Relaxed point defects in MoWO6 (Pc)

Each is one defect in a periodic cell, named by the atoms that it adds and removes. Nearby atoms may have rearranged, and its site needn't be the most stable one. Unless it was free, the lattice is the bulk crystal's, which may come from another functional.

One O vacancy (Mo8O47W8, net moment 1.3 μB), relaxed in r2SCAN:
63
Lattice="0 -10.4037 0 10.555 0 -0.006 5.0739 15.6055 7.791" pbc="T T T"
O 9.472 -8.963 0.234
O 4.13 -8.893 0.243
O 9.446 -3.75 0.234
O 4.21 -3.743 0.232
Mo 5.291 0.122 0.232
O 1.551 -9.284 0.254
O 6.793 -9.281 0.294
Mo 5.472 -5.292 0.325
O 1.521 -4.135 0.251
O 6.842 -4.085 0.258
Mo 10.757 -0.103 0.319
O 2.657 -2.341 1.928
O 7.923 -2.289 1.911
O 7.967 2.887 1.941
O 2.616 2.955 1.892
O 5.316 -5.546 2.01
O 5.134 -0.362 1.953
O 10.612 -0.349 2.007
W 2.521 -2.753 3.631
O 3.644 1.165 3.638
O 6.334 1.446 3.57
W 7.836 2.458 3.644
W 2.614 2.737 3.637
O 9.038 6.275 3.614
O 11.592 6.629 3.594
W 7.913 -2.458 3.658
O 9.02 1.082 3.712
O 11.624 1.49 3.715
O 3.759 6.327 3.72
O 6.417 6.643 3.725
Mo 5.064 -0.073 3.823
O 6.714 -1.134 4.033
O 11.875 4.13 3.958
O 9.394 -1.497 4.114
O 4.034 3.77 4.115
O 4.049 -1.484 4.172
O 12.035 -1.156 4.158
Mo 10.653 0.04 4.219
O 9.316 3.718 4.212
O 6.713 4.013 4.179
Mo 5.373 5.241 4.227
Mo 10.348 5.191 4.285
O 7.786 2.204 5.835
O 13.037 2.379 5.814
O 7.782 7.556 5.828
O 5.18 10.886 5.758
O 5.22 5.506 5.912
O 10.433 5.618 5.949
O 13.079 7.453 5.852
O 10.509 10.702 5.906
W 7.712 7.924 7.549
Mo 5.121 10.604 7.461
W 12.98 13.117 7.541
O 8.89 14.483 7.498
W 13.194 7.753 7.577
O 11.562 8.89 7.638
O 6.18 8.954 7.607
O 8.907 9.301 7.589
O 14.213 9.295 7.577
W 7.914 12.949 7.554
O 6.276 14.072 7.63
O 11.496 14.148 7.579
O 14.201 14.472 7.605
